Relaxed point defects in TbScP2 (R-3m)

Each is one defect in a periodic cell, named by the atoms that it adds and removes. Nearby atoms may have rearranged, and its site needn't be the most stable one. Unless it was free, the lattice is the bulk crystal's, which may come from another functional.

One interstitial H atom (HP6Sc3Tb3), relaxed in r2SCAN with the lattice free:
13
Lattice="-5.9048 3.4091 -0.0013 11.8095 0 0 11.8096 2.275 -6.2754" pbc="T T T"
Tb 11.755 2.294 -6.255
Tb 9.742 5.628 -6.249
Tb 13.767 5.628 -6.249
H 17.659 3.367 -5.945
P 9.781 3.381 -4.567
P 13.728 3.381 -4.567
P 5.85 3.38 -4.455
Sc 9.721 1.145 -3.084
Sc 13.788 1.145 -3.084
Sc 11.755 4.442 -3.079
P 3.904 2.247 -1.628
P 7.795 2.247 -1.628
P 11.755 2.234 -1.63
